Relaxed surfaces of BaS8La9Ge2 (R-3m)

Miller indices refer to the conventional cell with roughly a = 8.5 Å, c = 104.7 Å. A slab's termination, or an adsorbate's site, needn't be the most stable one. Unless it was free, the lattice is the bulk crystal's, which may come from another functional.

A (1 0 -1 10) slab with Ba2La18S20 beyond the crystal's formula (Ba10Ge16La90S84), relaxed in r2SCAN:
200
Lattice="8.504 0 0 0 42.656 0 0 0 28.1071" pbc="T T F"
S 2.126 15.435 7.812
S 6.378 15.435 7.812
S 2.1 10.592 7.943
S 6.404 10.592 7.943
Ba 0 12.974 7.861
Ba 4.252 12.957 7.91
S 2.126 2.199 7.977
S 6.378 2.199 7.977
S 2.134 6.406 7.952
S 6.37 6.406 7.952
S 2.134 19.566 7.973
S 6.37 19.566 7.973
S 2.125 32.198 8.032
S 6.379 32.198 8.032
S 2.126 36.414 8.013
S 6.378 36.414 8.013
S 2.126 40.637 7.994
S 6.378 40.637 7.994
La 4.252 0.089 8.117
La 0 4.308 8.1
La 4.252 8.515 8.092
La 0 17.513 8.125
La 4.252 17.511 8.126
S 2.117 23.782 8.061
S 6.387 23.782 8.061
S 2.125 27.978 8.055
S 6.379 27.978 8.055
La 0 38.529 8.136
La 0 8.493 8.228
La 0 21.67 8.187
La 4.252 25.876 8.198
La 0 30.086 8.178
La 4.252 34.305 8.155
La 0 0.09 8.27
La 4.252 4.311 8.253
La 4.252 21.657 8.316
La 0 25.88 8.349
La 4.252 30.087 8.329
La 0 34.306 8.308
La 4.252 38.529 8.289
S 0 17.44 10.925
S 4.252 17.413 10.929
Ge 4.252 0.113 10.99
La 2.123 2.226 11.043
La 6.381 2.226 11.043
Ge 0 4.343 10.971
La 2.126 6.469 11.018
La 6.378 6.469 11.018
S 0 8.592 11.048
Ge 4.252 8.604 10.961
La 2.11 10.681 10.984
La 6.394 10.681 10.984
S 0 12.794 10.962
S 4.252 12.776 11.018
Ba 2.123 15.1 10.977
Ba 6.381 15.1 10.977
La 2.154 19.552 11.015
La 6.35 19.552 11.015
Ge 4.252 34.315 11.029
Ge 0 38.54 11.009
S 0 0.111 11.097
S 4.252 4.344 11.079
Ge 0 21.619 11.083
S 4.252 21.641 11.147
La 2.125 23.739 11.125
La 6.379 23.739 11.125
Ge 4.252 25.86 11.072
La 2.132 27.979 11.121
La 6.372 27.979 11.121
Ge 0 30.089 11.051
La 2.127 32.2 11.098
La 6.377 32.2 11.098
S 0 34.316 11.135
La 2.127 36.43 11.078
La 6.377 36.43 11.078
S 4.252 38.542 11.116
La 2.127 40.653 11.059
La 6.377 40.653 11.059
S 0 25.864 11.176
S 4.252 30.091 11.158
La 0 0.129 14.033
La 4.252 0.126 14.034
S 2.127 2.242 14.024
S 6.377 2.242 14.024
La 0 4.356 14.012
La 4.252 4.355 14.017
S 2.127 6.47 14.004
S 6.377 6.47 14.004
La 0 8.584 13.98
La 4.252 8.597 13.992
S 2.112 10.712 13.968
S 6.392 10.712 13.968
La 0 12.814 14.035
S 2.145 19.571 14.012
S 6.359 19.571 14.012
La 4.252 21.669 14.049
S 2.125 40.667 14.044
S 6.379 40.667 14.044
La 4.252 12.782 14.058
S 2.145 14.879 14.095
S 6.359 14.879 14.095
Ba 0 17.225 14.054
Ba 4.252 17.225 14.054
La 0 21.636 14.072
S 2.112 23.739 14.139
S 6.392 23.739 14.139
La 0 25.866 14.127
La 4.252 25.854 14.115
S 2.127 27.98 14.103
S 6.377 27.98 14.103
La 0 30.095 14.095
La 4.252 30.096 14.09
S 2.127 32.209 14.083
S 6.377 32.209 14.083
La 0 34.322 14.074
La 4.252 34.325 14.073
S 2.125 36.439 14.063
S 6.379 36.439 14.063
La 0 38.553 14.054
La 4.252 38.553 14.054
S 4.252 4.36 16.949
S 0 8.587 16.932
S 0 0.135 16.972
La 2.127 2.25 17.009
La 6.377 2.25 17.009
La 2.132 6.472 16.986
La 6.372 6.472 16.986
Ge 4.252 8.591 17.035
La 2.125 10.712 16.982
La 6.379 10.712 16.982
Ge 0 12.832 17.025
S 4.252 12.81 16.96
S 4.252 30.107 17.028
S 0 34.34 17.01
La 2.127 36.453 17.048
La 6.377 36.453 17.048
S 4.252 38.565 16.991
La 2.127 40.677 17.029
La 6.377 40.677 17.029
Ge 4.252 0.136 17.078
Ge 0 4.362 17.057
La 2.154 14.899 17.092
La 6.35 14.899 17.092
Ba 2.123 19.351 17.13
Ba 6.381 19.351 17.13
S 0 21.657 17.145
S 4.252 21.675 17.09
La 2.11 23.769 17.124
La 6.394 23.769 17.124
Ge 4.252 25.846 17.146
S 0 25.859 17.059
La 2.126 27.982 17.089
La 6.378 27.982 17.089
Ge 0 30.108 17.136
La 2.123 32.225 17.064
La 6.381 32.225 17.064
Ge 4.252 34.338 17.117
Ge 0 38.566 17.098
S 0 17.011 17.182
S 4.252 17.038 17.178
La 0 0.145 19.799
La 4.252 4.364 19.778
La 0 8.571 19.758
La 4.252 12.793 19.791
La 0 34.361 19.837
La 4.252 38.578 19.818
La 0 4.365 19.93
La 4.252 8.575 19.909
La 0 12.78 19.92
La 0 25.958 19.879
La 4.252 30.14 19.854
La 4.252 0.146 19.952
S 2.117 10.668 20.046
S 6.387 10.668 20.046
La 0 16.938 19.982
La 4.252 16.94 19.981
La 4.252 25.936 20.016
La 0 30.143 20.007
La 4.252 34.362 19.99
La 0 38.578 19.971
S 2.125 2.253 20.075
S 6.379 2.253 20.075
S 2.125 6.473 20.052
S 6.379 6.473 20.052
S 2.134 14.885 20.134
S 6.37 14.885 20.134
S 2.126 32.252 20.13
S 6.378 32.252 20.13
S 2.126 36.47 20.113
S 6.378 36.47 20.113
S 2.126 40.693 20.094
S 6.378 40.693 20.094
Ba 0 21.476 20.246
Ba 4.252 21.493 20.198
S 2.1 23.859 20.164
S 6.404 23.859 20.164
S 2.134 28.045 20.155
S 6.37 28.045 20.155
S 2.126 19.016 20.295
S 6.378 19.016 20.295

A (1 0 -1 10) slab with La18S20 beyond the crystal's formula (Ba8Ge16La90S84), relaxed in r2SCAN:
198
Lattice="8.504 0 0 0 42.656 0 0 0 28.1071" pbc="T T F"
Ba 0 12.954 7.73
S 2.029 15.673 7.816
S 6.475 15.673 7.816
S 2.163 6.346 7.93
S 6.341 6.346 7.93
S 2.125 2.154 7.959
S 6.379 2.154 7.959
La 4.252 8.54 8.044
S 1.984 10.42 7.995
S 6.52 10.42 7.995
S 2.168 19.661 8.012
S 6.336 19.661 8.012
S 2.126 32.205 8.046
S 6.378 32.205 8.046
S 2.127 36.407 8.016
S 6.377 36.407 8.016
S 2.127 40.612 7.987
S 6.377 40.612 7.987
La 4.252 0.058 8.103
La 0 4.246 8.084
La 4.252 17.522 8.068
La 0 17.627 8.123
S 2.115 23.841 8.089
S 6.389 23.841 8.089
S 2.127 28.008 8.084
S 6.377 28.008 8.084
La 0 38.512 8.135
La 4.252 4.252 8.231
La 0 8.375 8.201
La 0 21.754 8.236
La 4.252 25.914 8.226
La 0 30.105 8.197
La 4.252 34.305 8.163
La 0 0.06 8.258
La 4.252 21.755 8.341
La 0 34.306 8.317
La 4.252 38.513 8.288
La 0 25.914 8.38
La 4.252 30.109 8.351
Ge 0 4.319 10.95
Ge 4.252 8.574 10.915
La 2.143 10.683 10.934
La 6.361 10.683 10.934
S 0 12.782 10.85
Ba 2.163 15.057 10.881
Ba 6.341 15.057 10.881
S 0 17.448 10.931
S 4.252 17.435 10.885
Ge 4.252 0.091 10.978
La 2.122 2.202 11.026
La 6.382 2.202 11.026
La 2.139 6.417 11.007
La 6.365 6.417 11.007
S 0 8.572 11.024
Ge 4.252 34.318 11.038
Ge 0 38.532 11.008
S 0 0.092 11.088
S 4.252 4.306 11.059
S 4.252 12.721 11.135
La 2.152 19.593 11.062
La 6.352 19.593 11.062
Ge 0 21.647 11.126
S 4.252 21.666 11.15
Ge 4.252 25.886 11.101
Ge 0 30.103 11.068
La 2.122 32.214 11.114
La 6.382 32.214 11.114
S 0 34.321 11.146
La 2.125 36.426 11.084
La 6.379 36.426 11.084
S 4.252 38.533 11.116
La 2.125 40.641 11.055
La 6.379 40.641 11.055
La 2.126 23.763 11.165
La 6.378 23.763 11.165
S 0 25.888 11.198
La 2.13 27.998 11.158
La 6.374 27.998 11.158
S 4.252 30.108 11.18
S 2.108 10.69 13.922
S 6.396 10.69 13.922
La 0 0.118 14.024
La 4.252 0.116 14.023
S 2.128 2.228 14.008
S 6.376 2.228 14.008
La 0 4.337 13.992
La 4.252 4.34 13.989
S 2.128 6.453 13.978
S 6.376 6.453 13.978
La 0 8.554 13.982
La 4.252 8.577 13.968
La 0 12.803 14
S 2.14 14.879 14.043
S 6.364 14.879 14.043
La 4.252 21.675 14.038
S 2.126 40.661 14.039
S 6.378 40.661 14.039
La 4.252 12.775 14.069
Ba 0 17.225 14.054
Ba 4.252 17.225 14.054
S 2.14 19.572 14.064
S 6.364 19.572 14.064
La 0 21.648 14.108
La 0 25.897 14.125
La 4.252 25.874 14.139
S 2.128 27.998 14.129
S 6.376 27.998 14.129
La 0 30.113 14.115
La 4.252 30.111 14.118
S 2.128 32.223 14.099
S 6.376 32.223 14.099
La 0 34.333 14.083
La 4.252 34.335 14.084
S 2.126 36.446 14.068
S 6.378 36.446 14.068
La 0 38.553 14.054
La 4.252 38.553 14.054
S 2.108 23.76 14.185
S 6.396 23.76 14.185
S 4.252 4.343 16.927
La 2.13 6.453 16.949
La 6.374 6.453 16.949
S 0 8.563 16.909
La 2.126 10.688 16.942
La 6.378 10.688 16.942
S 0 0.13 16.961
La 2.122 2.237 16.993
La 6.382 2.237 16.993
Ge 0 4.348 17.039
Ge 4.252 8.564 17.006
Ge 0 12.804 16.981
S 4.252 12.785 16.957
La 2.152 14.858 17.045
La 6.352 14.858 17.045
S 4.252 21.729 16.972
S 4.252 30.145 17.049
S 0 34.358 17.019
S 4.252 38.573 16.991
La 2.125 40.681 17.023
La 6.379 40.681 17.023
Ge 4.252 0.133 17.069
S 0 25.878 17.083
La 2.139 28.034 17.1
La 6.365 28.034 17.1
La 2.122 32.249 17.081
La 6.382 32.249 17.081
Ge 4.252 34.359 17.129
La 2.125 36.466 17.052
La 6.379 36.466 17.052
Ge 0 38.574 17.099
S 0 17.003 17.176
S 4.252 17.016 17.223
Ba 2.163 19.394 17.226
Ba 6.341 19.394 17.226
La 2.143 23.768 17.174
La 6.361 23.768 17.174
Ge 4.252 25.877 17.192
Ge 0 30.132 17.157
S 0 21.669 17.257
La 0 8.537 19.727
La 0 0.145 19.79
La 4.252 4.342 19.756
La 4.252 12.695 19.766
La 0 34.391 19.849
La 4.252 38.594 19.819
La 4.252 0.146 19.944
La 0 4.346 19.91
La 4.252 8.537 19.881
La 0 12.697 19.871
La 0 26.076 19.907
La 4.252 30.198 19.876
S 2.127 6.443 20.024
S 6.377 6.443 20.024
S 2.115 10.609 20.018
S 6.389 10.609 20.018
La 0 16.824 19.984
La 4.252 16.929 20.039
La 0 30.205 20.023
La 4.252 34.393 20.004
La 0 38.595 19.972
S 2.126 2.246 20.061
S 6.378 2.246 20.061
S 2.168 14.789 20.095
S 6.336 14.789 20.095
S 1.984 24.031 20.112
S 6.52 24.031 20.112
La 4.252 25.911 20.063
S 2.125 32.297 20.149
S 6.379 32.297 20.149
S 2.127 36.495 20.12
S 6.377 36.495 20.12
S 2.127 40.7 20.091
S 6.377 40.7 20.091
S 2.163 28.105 20.177
S 6.341 28.105 20.177
S 2.029 18.778 20.292
S 6.475 18.778 20.292
Ba 0 21.496 20.377

A (1 0 -1 10) slab with Ba2La16S20 beyond the crystal's formula (Ba10Ge16La88S84), relaxed in r2SCAN:
198
Lattice="8.504 0 0 0 42.656 0 0 0 28.1071" pbc="T T F"
Ba 0 25.553 7.832
Ba 4.252 25.806 7.772
S 1.906 27.925 7.822
S 6.598 27.925 7.822
S 2.117 19.087 7.94
S 6.387 19.087 7.94
S 2.196 23.237 7.948
S 6.308 23.237 7.948
S 2.127 2.264 8.039
S 6.377 2.264 8.039
S 2.126 6.472 8.013
S 6.378 6.472 8.013
S 2.125 10.684 7.99
S 6.379 10.684 7.99
S 2.128 14.889 7.97
S 6.376 14.889 7.97
La 0 30.058 7.994
La 4.252 8.58 8.134
La 0 12.789 8.111
La 4.252 16.996 8.09
La 0 21.18 8.085
S 1.935 32.425 8.079
S 6.569 32.425 8.079
S 2.172 36.529 8.074
S 6.332 36.529 8.074
S 2.127 40.716 8.068
S 6.377 40.716 8.068
La 4.252 0.159 8.183
La 0 4.367 8.158
La 0 17.004 8.245
La 4.252 21.152 8.212
La 4.252 34.334 8.189
La 0 38.627 8.214
La 0 0.161 8.337
La 4.252 4.369 8.312
La 0 8.581 8.288
La 4.252 12.786 8.266
La 0 34.51 8.331
La 4.252 38.62 8.365
S 0 30.146 10.83
Ge 0 21.308 10.946
S 4.252 25.503 10.903
Ba 2.165 27.851 10.904
Ba 6.339 27.851 10.904
Ge 0 4.378 11.033
Ge 4.252 8.596 11.007
Ge 0 12.817 10.984
La 2.127 14.931 11.037
La 6.377 14.931 11.037
Ge 4.252 17.045 10.963
La 2.116 19.157 11.011
La 6.388 19.157 11.011
S 4.252 21.293 11.033
La 2.136 23.391 10.979
La 6.368 23.391 10.979
S 0 25.483 11.008
S 4.252 30.21 11.012
La 2.155 32.235 11.028
La 6.349 32.235 11.028
Ge 4.252 0.156 11.057
La 2.125 2.266 11.105
La 6.379 2.266 11.105
S 4.252 4.378 11.139
La 2.126 6.488 11.081
La 6.378 6.488 11.081
S 0 8.597 11.117
La 2.126 10.706 11.058
La 6.378 10.706 11.058
S 4.252 12.819 11.094
S 0 17.037 11.073
Ge 4.252 34.343 11.074
Ge 0 38.586 11.081
La 2.117 40.705 11.138
La 6.387 40.705 11.138
S 0 0.159 11.169
S 0 34.337 11.152
La 2.132 36.476 11.158
La 6.372 36.476 11.158
S 4.252 38.6 11.19
S 2.14 23.419 13.946
S 6.364 23.419 13.946
S 2.126 10.724 14.042
S 6.378 10.724 14.042
La 0 12.835 14.03
La 4.252 12.833 14.031
S 2.126 14.949 14.017
S 6.378 14.949 14.017
La 0 17.067 14.004
La 4.252 17.064 14.003
S 2.128 19.179 13.994
S 6.376 19.179 13.994
La 0 21.304 13.981
La 4.252 21.291 13.977
La 0 25.478 14.019
La 4.252 25.513 14.007
S 2.1 32.293 14.032
S 6.404 32.293 14.032
La 0 0.158 14.103
La 4.252 0.162 14.104
S 2.126 2.276 14.09
S 6.378 2.276 14.09
La 0 4.39 14.077
La 4.252 4.392 14.077
S 2.126 6.502 14.065
S 6.378 6.502 14.065
La 0 8.613 14.054
La 4.252 8.613 14.054
S 2.1 27.588 14.075
S 6.404 27.588 14.075
Ba 0 29.941 14.054
Ba 4.252 29.941 14.054
La 0 34.403 14.088
La 4.252 34.368 14.1
La 0 38.577 14.126
La 4.252 38.59 14.13
S 2.128 40.703 14.113
S 6.376 40.703 14.113
S 2.14 36.462 14.162
S 6.364 36.462 14.162
S 0 17.067 16.938
S 4.252 21.282 16.917
La 2.132 23.405 16.949
La 6.372 23.405 16.949
S 0 0.188 17.034
S 4.252 4.406 17.013
La 2.126 6.52 17.05
La 6.378 6.52 17.05
S 0 8.628 16.99
La 2.126 10.737 17.026
La 6.378 10.737 17.026
S 4.252 12.848 16.968
La 2.125 14.959 17.003
La 6.379 14.959 17.003
La 2.117 19.176 16.969
La 6.387 19.176 16.969
Ge 0 21.296 17.026
S 0 25.544 16.955
Ge 4.252 25.538 17.033
Ge 4.252 0.181 17.144
La 2.127 2.295 17.07
La 6.377 2.295 17.07
Ge 0 4.408 17.123
Ge 4.252 8.629 17.1
Ge 0 12.848 17.074
Ge 4.252 17.069 17.051
La 2.155 27.647 17.079
La 6.349 27.647 17.079
S 4.252 29.672 17.095
S 0 34.398 17.099
La 2.136 36.491 17.128
La 6.368 36.491 17.128
S 4.252 38.589 17.074
La 2.116 40.725 17.096
La 6.388 40.725 17.096
Ba 2.165 32.031 17.203
Ba 6.339 32.031 17.203
S 4.252 34.378 17.204
Ge 0 38.574 17.161
S 0 29.736 17.277
La 4.252 21.262 19.742
La 4.252 4.44 19.842
La 0 8.644 19.819
La 4.252 12.856 19.795
La 0 17.065 19.77
La 0 25.372 19.776
La 0 0.222 19.862
La 0 12.858 19.949
La 4.252 17.066 19.924
La 0 21.254 19.893
La 4.252 25.548 19.918
La 4.252 38.729 19.895
La 4.252 0.229 20.017
La 0 4.437 19.996
La 4.252 8.646 19.973
S 2.127 19.165 20.04
S 6.377 19.165 20.04
S 2.172 23.352 20.033
S 6.332 23.352 20.033
S 1.935 27.457 20.028
S 6.569 27.457 20.028
La 0 38.702 20.022
S 2.128 2.336 20.137
S 6.376 2.336 20.137
S 2.125 6.541 20.117
S 6.379 6.541 20.117
S 2.126 10.753 20.094
S 6.378 10.753 20.094
S 2.127 14.962 20.068
S 6.377 14.962 20.068
La 0 29.824 20.113
S 2.196 36.644 20.159
S 6.308 36.644 20.159
S 2.117 40.794 20.167
S 6.387 40.794 20.167
S 1.906 31.956 20.285
S 6.598 31.956 20.285
Ba 4.252 34.076 20.335
Ba 0 34.329 20.275

A (1 0 -1 10) slab with Ba2La18S18 beyond the crystal's formula (Ba10Ge16La90S82), relaxed in r2SCAN:
198
Lattice="8.504 0 0 0 42.656 0 0 0 28.1071" pbc="T T F"
Ba 8.471 12.895 7.82
S 6.382 15.455 7.81
S 2.137 6.373 7.94
S 6.371 6.374 7.941
S 6.409 10.545 7.935
S 2.102 10.558 7.927
Ba 4.293 12.871 7.868
S 2.127 2.179 7.969
S 6.379 2.179 7.969
S 2.132 19.593 7.994
S 6.368 19.626 8.008
S 2.124 32.202 8.04
S 6.379 32.202 8.039
S 2.126 36.409 8.015
S 6.378 36.409 8.015
S 2.126 40.625 7.991
S 6.378 40.624 7.991
La 4.252 0.072 8.112
La 0.001 4.284 8.089
La 4.251 8.478 8.078
La 4.319 17.598 8.133
La 8.426 17.601 8.131
S 2.115 23.809 8.085
S 6.387 23.811 8.086
S 2.125 27.989 8.069
S 6.377 27.991 8.069
La 0 38.521 8.135
La 4.254 4.286 8.242
La 0.006 8.457 8.217
La -0.001 21.697 8.209
La 4.253 25.894 8.214
La 0 30.094 8.188
La 4.252 34.304 8.159
La 0 0.073 8.264
La 4.251 21.682 8.338
La 4.252 30.095 8.339
La 0 34.306 8.313
La 4.252 38.522 8.288
La 8.501 25.902 8.366
Ge 4.251 8.586 10.947
S 8.5 12.779 10.933
Ba 2.121 15.094 10.937
Ba 6.379 15.101 10.95
S 4.251 17.427 10.933
S 8.501 17.454 10.929
Ge 4.252 0.103 10.984
La 2.123 2.212 11.036
La 6.382 2.212 11.036
Ge 0.001 4.328 10.961
La 2.127 6.452 11.008
La 6.379 6.453 11.008
S 0.003 8.573 11.035
La 2.111 10.667 10.961
La 6.397 10.661 10.971
S 4.256 12.759 10.992
La 2.151 19.555 11.03
La 6.348 19.563 11.037
Ge 4.252 34.317 11.033
Ge 0 38.536 11.008
S 0.001 0.101 11.092
S 4.253 4.329 11.07
Ge 0.004 21.634 11.109
Ge 4.252 25.869 11.089
La 2.132 27.991 11.136
La 6.371 27.99 11.135
Ge 0 30.096 11.061
La 2.127 32.205 11.106
La 6.376 32.205 11.106
S 0 34.318 11.14
La 2.127 36.429 11.081
La 6.376 36.429 11.081
S 4.252 38.538 11.116
La 2.127 40.646 11.057
La 6.378 40.647 11.057
S 4.247 21.655 11.172
La 2.122 23.754 11.151
La 6.379 23.75 11.15
S 8.503 25.875 11.193
S 4.252 30.099 11.169
S 2.113 10.703 13.945
La 0 0.124 14.027
La 4.252 0.121 14.029
S 2.127 2.234 14.017
S 6.378 2.234 14.017
La 0 4.347 14.002
La 4.253 4.345 14.008
S 2.128 6.46 13.991
S 6.377 6.46 13.991
La 0.001 8.573 13.963
La 4.252 8.586 13.975
S 6.392 10.702 13.95
La 0.001 12.808 14.01
La 4.252 12.775 14.031
S 2.144 19.577 14.03
S 2.125 40.665 14.042
S 6.379 40.665 14.042
S 2.146 14.874 14.051
S 6.36 14.874 14.078
Ba 0 17.225 14.054
Ba 4.252 17.225 14.054
S 6.358 19.577 14.056
La 8.503 21.643 14.097
La 4.252 21.676 14.076
La 4.252 25.865 14.132
La 8.503 25.878 14.144
S 2.127 27.991 14.116
S 6.376 27.991 14.116
La 0 30.104 14.106
La 4.251 30.105 14.099
S 2.126 32.216 14.091
S 6.377 32.216 14.091
La 0 34.327 14.08
La 4.252 34.33 14.078
S 2.125 36.442 14.065
S 6.379 36.442 14.065
La 0 38.553 14.054
La 4.252 38.553 14.054
S 2.112 23.748 14.157
S 6.391 23.748 14.162
S 4.252 4.352 16.938
S 0.001 8.575 16.914
S 4.257 12.796 16.935
S 0 0.133 16.967
La 2.128 2.246 17.001
La 6.377 2.246 17.001
Ge 0 4.355 17.046
La 2.133 6.461 16.972
La 6.372 6.46 16.972
Ge 4.252 8.581 17.018
La 2.125 10.7 16.957
La 6.382 10.697 16.956
Ge 8.5 12.816 16.998
S 4.251 30.122 17.037
S -0.001 34.35 17.015
S 4.252 38.569 16.991
La 2.128 40.678 17.026
La 6.377 40.678 17.026
Ge 4.252 0.134 17.074
La 2.156 14.887 17.07
La 6.353 14.895 17.078
S 4.248 21.691 17.115
La 2.107 23.789 17.136
La 6.393 23.784 17.147
S 8.501 25.878 17.072
La 2.125 27.998 17.1
La 6.377 27.999 17.1
Ge -0.001 30.123 17.146
La 2.122 32.239 17.071
La 6.381 32.238 17.071
Ge 4.252 34.348 17.123
La 2.126 36.46 17.05
La 6.377 36.461 17.05
Ge 0 38.57 17.099
S 0.003 16.997 17.178
S 4.253 17.024 17.174
Ba 2.125 19.349 17.157
Ba 6.383 19.356 17.17
S 0.004 21.672 17.174
Ge 4.253 25.865 17.16
La 0.003 8.549 19.741
La 0 0.145 19.795
La 4.252 4.356 19.768
La 4.253 12.768 19.769
La 0 34.377 19.843
La 4.252 38.585 19.819
La 4.252 0.147 19.948
La 0 4.357 19.919
La 4.251 8.557 19.893
La 0.001 12.754 19.898
La 8.498 25.994 19.89
La 4.25 30.165 19.865
S 2.127 6.46 20.038
S 6.379 6.462 20.038
S 2.117 10.64 20.021
S 6.389 10.642 20.023
La 0.078 16.85 19.976
La 4.185 16.853 19.974
La 4.253 25.973 20.029
La 8.503 30.167 20.018
La 4.252 34.378 19.995
La 0 38.586 19.972
S 2.125 2.249 20.068
S 6.38 2.249 20.068
S 2.136 14.825 20.099
S 6.372 14.857 20.113
S 2.125 32.272 20.138
S 6.377 32.271 20.138
S 2.126 36.482 20.116
S 6.378 36.482 20.116
S 2.126 40.698 20.093
S 6.378 40.697 20.093
Ba 4.211 21.58 20.239
S 2.095 23.906 20.173
S 6.402 23.893 20.18
S 2.133 28.077 20.167
S 6.367 28.078 20.167
S 2.122 18.995 20.297
Ba 0.033 21.556 20.287

A (1 0 -1 10) slab with Ba3La27S28 beyond the crystal's formula (Ba10Ge14La90S84), relaxed in r2SCAN:
198
Lattice="8.504 0 0 0 42.656 0 0 0 28.1071" pbc="T T F"
S 2.128 15.473 7.818
S 6.376 15.473 7.818
S 2.134 6.418 7.945
S 6.37 6.418 7.945
S 2.101 10.607 7.938
S 6.403 10.607 7.938
Ba 0 12.984 7.873
Ba 4.252 12.967 7.909
S 2.126 2.201 7.972
S 6.378 2.201 7.972
S 2.13 19.602 7.996
S 6.374 19.602 7.996
S 2.126 36.389 8.023
S 6.378 36.389 8.023
S 2.126 40.626 7.994
S 6.378 40.626 7.994
La 4.252 0.085 8.113
La 0 4.318 8.098
La 4.252 8.532 8.118
La 0 17.539 8.137
La 4.252 17.541 8.134
S 2.133 23.81 8.104
S 6.371 23.81 8.104
S 2.133 27.958 8.084
S 6.371 27.958 8.084
S 2.117 32.167 8.057
S 6.387 32.167 8.057
La 0 38.512 8.14
La 4.252 4.323 8.244
La 0 8.51 8.219
La 0 21.724 8.208
La 0 30.043 8.199
La 4.252 34.273 8.169
La 0 0.086 8.265
La 0 34.279 8.324
La 4.252 38.512 8.292
La 4.252 21.726 8.355
La 0 25.886 8.405
La 4.252 25.891 8.448
La 4.252 30.017 8.367
S 0 17.469 10.931
S 4.252 17.452 10.926
Ge 4.252 0.114 10.985
La 2.122 2.233 11.035
La 6.382 2.233 11.035
Ge 0 4.35 10.973
La 2.127 6.48 11.006
La 6.377 6.48 11.006
S 0 8.604 11.035
Ge 4.252 8.615 11.009
La 2.109 10.697 10.977
La 6.395 10.697 10.977
S 0 12.813 10.96
S 4.252 12.791 11.006
Ba 2.124 15.115 10.979
Ba 6.38 15.115 10.979
La 2.146 19.602 11.037
La 6.358 19.602 11.037
Ge 4.252 34.28 11.035
Ge 0 38.527 11.01
S 0 0.11 11.089
S 4.252 4.352 11.066
Ge 0 21.7 11.103
La 2.133 23.77 11.137
La 6.371 23.77 11.137
La 2.138 27.948 11.112
La 6.366 27.948 11.112
Ge 0 30.005 11.083
La 2.119 32.158 11.113
La 6.385 32.158 11.113
S 0 34.291 11.147
La 2.13 36.41 11.086
La 6.374 36.41 11.086
S 4.252 38.53 11.118
La 2.127 40.647 11.057
La 6.377 40.647 11.057
S 4.252 21.673 11.176
S 0 25.863 11.221
S 4.252 30.062 11.19
La 4.252 8.611 13.946
La 0 0.141 14.023
La 4.252 0.139 14.026
S 2.123 2.258 14.014
S 6.381 2.258 14.014
La 0 4.387 13.996
La 4.252 4.374 14.005
S 2.145 6.495 14.006
S 6.359 6.495 14.006
La 0 8.589 13.976
S 2.122 10.699 13.965
S 6.382 10.699 13.965
La 0 12.788 14.007
La 4.252 12.768 14.044
S 2.14 19.577 14.018
S 6.364 19.577 14.018
S 2.125 40.674 14.04
S 6.379 40.674 14.04
S 2.14 14.874 14.089
S 6.364 14.874 14.089
Ba 0 17.225 14.054
Ba 4.252 17.225 14.054
La 0 21.663 14.1
La 4.252 21.682 14.063
S 2.122 23.751 14.142
S 6.382 23.751 14.142
La 0 25.862 14.132
S 2.145 27.956 14.101
S 6.359 27.956 14.101
La 0 30.064 14.111
La 4.252 30.077 14.102
S 2.123 32.193 14.093
S 6.381 32.193 14.093
La 0 34.31 14.085
La 4.252 34.312 14.081
S 2.125 36.433 14.067
S 6.379 36.433 14.067
La 0 38.553 14.054
La 4.252 38.553 14.054
La 4.252 25.84 14.161
S 4.252 4.389 16.917
S 0 8.588 16.886
S 4.252 12.778 16.932
S 0 0.16 16.96
La 2.119 2.293 16.994
La 6.385 2.293 16.994
Ge 0 4.445 17.024
La 2.138 6.503 16.995
La 6.366 6.503 16.995
La 2.133 10.681 16.97
La 6.371 10.681 16.97
Ge 0 12.751 17.004
S 4.252 30.099 17.041
S 0 34.341 17.018
S 4.252 38.577 16.989
La 2.13 40.697 17.021
La 6.374 40.697 17.021
Ge 4.252 0.171 17.072
La 2.146 14.849 17.07
La 6.358 14.849 17.07
Ba 2.124 19.335 17.128
Ba 6.38 19.335 17.128
S 0 21.638 17.147
S 4.252 21.66 17.101
La 2.109 23.754 17.13
La 6.395 23.754 17.13
S 0 25.847 17.073
Ge 4.252 25.836 17.098
La 2.127 27.97 17.102
La 6.377 27.97 17.102
Ge 0 30.1 17.134
La 2.122 32.218 17.072
La 6.382 32.218 17.072
Ge 4.252 34.337 17.122
La 2.127 36.46 17.05
La 6.377 36.46 17.05
Ge 0 38.58 17.097
S 0 16.982 17.176
S 4.252 16.999 17.181
La 4.252 4.434 19.74
La 0 8.564 19.703
La 4.252 8.56 19.659
La 0 0.172 19.783
La 4.252 12.725 19.752
La 0 34.365 19.842
La 4.252 38.595 19.815
La 4.252 0.177 19.939
La 0 4.408 19.909
La 0 12.727 19.899
La 0 25.941 19.888
La 4.252 30.128 19.863
S 2.117 2.283 20.05
S 6.387 2.283 20.05
S 2.133 6.493 20.023
S 6.371 6.493 20.023
S 2.133 10.641 20.003
S 6.371 10.641 20.003
La 0 16.911 19.97
La 4.252 16.91 19.973
La 4.252 25.919 19.989
La 0 30.133 20.009
La 4.252 34.366 19.994
La 0 38.595 19.967
S 2.13 14.849 20.111
S 6.374 14.849 20.111
S 2.126 32.25 20.135
S 6.378 32.25 20.135
S 2.126 36.481 20.113
S 6.378 36.481 20.113
S 2.126 40.718 20.084
S 6.378 40.718 20.084
Ba 0 21.466 20.234
Ba 4.252 21.484 20.198
S 2.101 23.843 20.169
S 6.403 23.843 20.169
S 2.134 28.033 20.162
S 6.37 28.033 20.162
S 2.128 18.978 20.289
S 6.376 18.978 20.289
